Relaxed crystal structures

BaHgSn (P63mc), relaxed in r2SCAN+rVV10:
{"group": "P6_3mc", "cell": {"a": 4.923, "c": 9.527}, "sites": [["Ba", "2a", 0, 0, 0], ["Hg", "2b", "1/3", "2/3", 0.2444], ["Sn", "2b", "1/3", "2/3", 0.7553]]}

SrPbSn (P-3m1), relaxed in r2SCAN+rVV10:
{"group": "P-3m1", "cell": {"a": 4.664, "c": 10.657}, "sites": [["Sr", "1a", 0, 0, 0], ["Sr", "1b", 0, 0, 0.5], ["Sn", "2d", "1/3", "2/3", 0.1904], ["Pb", "2d", "1/3", "2/3", 0.6885]]}

RaPbSn (P-3m1), relaxed in r2SCAN+rVV10:
{"group": "P-3m1", "cell": {"a": 4.834, "c": 11.405}, "sites": [["Ra", "1a", 0, 0, 0], ["Ra", "1b", 0, 0, 0.5], ["Sn", "2d", "1/3", "2/3", 0.1988], ["Pb", "2d", "1/3", "2/3", 0.6973]]}

BaPbSn (P-3m1), relaxed in r2SCAN+rVV10:
{"group": "P-3m1", "cell": {"a": 4.789, "c": 10.934}, "sites": [["Ba", "2c", 0, 0, 0.2475], ["Sn", "2d", "1/3", "2/3", 0.9486], ["Pb", "2d", "1/3", "2/3", 0.4412]]}
